Relaxed surfaces of CuSnAu (P63/mmc)

Miller indices refer to the conventional cell with roughly a = 4.7 Å, c = 5.7 Å. A slab's termination, or an adsorbate's site, needn't be the most stable one. Unless it was free, the lattice is the bulk crystal's, which may come from another functional.

A (10-10) slab (16 Au, 16 Cu and 16 Sn atoms), relaxed in r2SCAN with the first 20 atoms held:
48
Lattice="5.7098 0 0 0 9.4584 0 0 0 30.6624" pbc="T T F"
Au 1.427 2.365 12.601
Sn 4.282 2.365 12.601
Au 1.427 7.094 12.601
Sn 4.282 7.094 12.601
Cu 0 0 13.966
Cu 2.855 0 13.966
Cu 0 4.729 13.966
Cu 2.855 4.729 13.966
Sn 1.427 2.365 15.331
Au 4.282 2.365 15.331
Sn 1.427 7.094 15.331
Au 4.282 7.094 15.331
Au 1.427 0 16.696
Sn 4.282 0 16.696
Au 1.427 4.729 16.696
Sn 4.282 4.729 16.696
Cu 0 2.365 18.062
Cu 2.855 2.365 18.062
Cu 0 7.094 18.062
Cu 2.855 7.094 18.062
Sn 1.427 7.094 7.903
Sn 4.282 0.438 8.222
Sn 4.282 4.291 8.222
Au 4.282 7.094 8.23
Au 1.427 0.92 8.302
Au 1.427 3.809 8.302
Cu 3.013 2.365 10.011
Cu 5.552 2.365 10.011
Cu 0.108 7.094 10.299
Cu 2.747 7.094 10.299
Sn 1.427 0.038 10.975
Sn 1.427 4.692 10.975
Au 4.282 4.755 11.005
Au 4.282 9.432 11.005
Sn 1.427 5.212 19.538
Sn 1.427 8.976 19.538
Au 4.282 5.507 19.681
Au 4.282 8.681 19.681
Au 1.427 2.365 20.213
Sn 4.282 2.365 20.231
Cu 0.026 0.284 21.726
Cu 2.829 0.284 21.726
Cu 0.026 4.445 21.726
Cu 2.829 4.445 21.726
Au 1.427 7.094 22.027
Sn 4.282 7.094 22.11
Au 4.282 2.365 22.92
Sn 1.427 2.365 23.081

A (10-10) slab (8 Au, 8 Cu and 8 Sn atoms), relaxed in r2SCAN with the first 8 atoms held:
24
Lattice="4.7292 0 0 0 5.7098 0 0 0 29.2972" pbc="T T F"
Sn 0 1.427 12.601
Au 0 4.282 12.601
Au 2.365 1.427 13.966
Sn 2.365 4.282 13.966
Cu 0 0 15.331
Cu 0 2.855 15.331
Sn 2.365 1.427 16.696
Au 2.365 4.282 16.696
Sn 2.365 1.427 7.005
Au 2.365 4.282 7.129
Cu 0 2.904 7.527
Cu 0 5.661 7.527
Cu 2.365 0.055 9.361
Cu 2.365 2.8 9.361
Au 0 1.427 9.765
Sn 0 4.282 9.896
Sn 0 4.282 17.938
Au 0 1.427 18.479
Cu 2.365 2.976 19.265
Cu 2.365 5.589 19.265
Au 0 4.282 20.633
Sn 0 1.427 21.195
Sn 2.365 4.282 22.11
Au 2.365 1.427 22.4
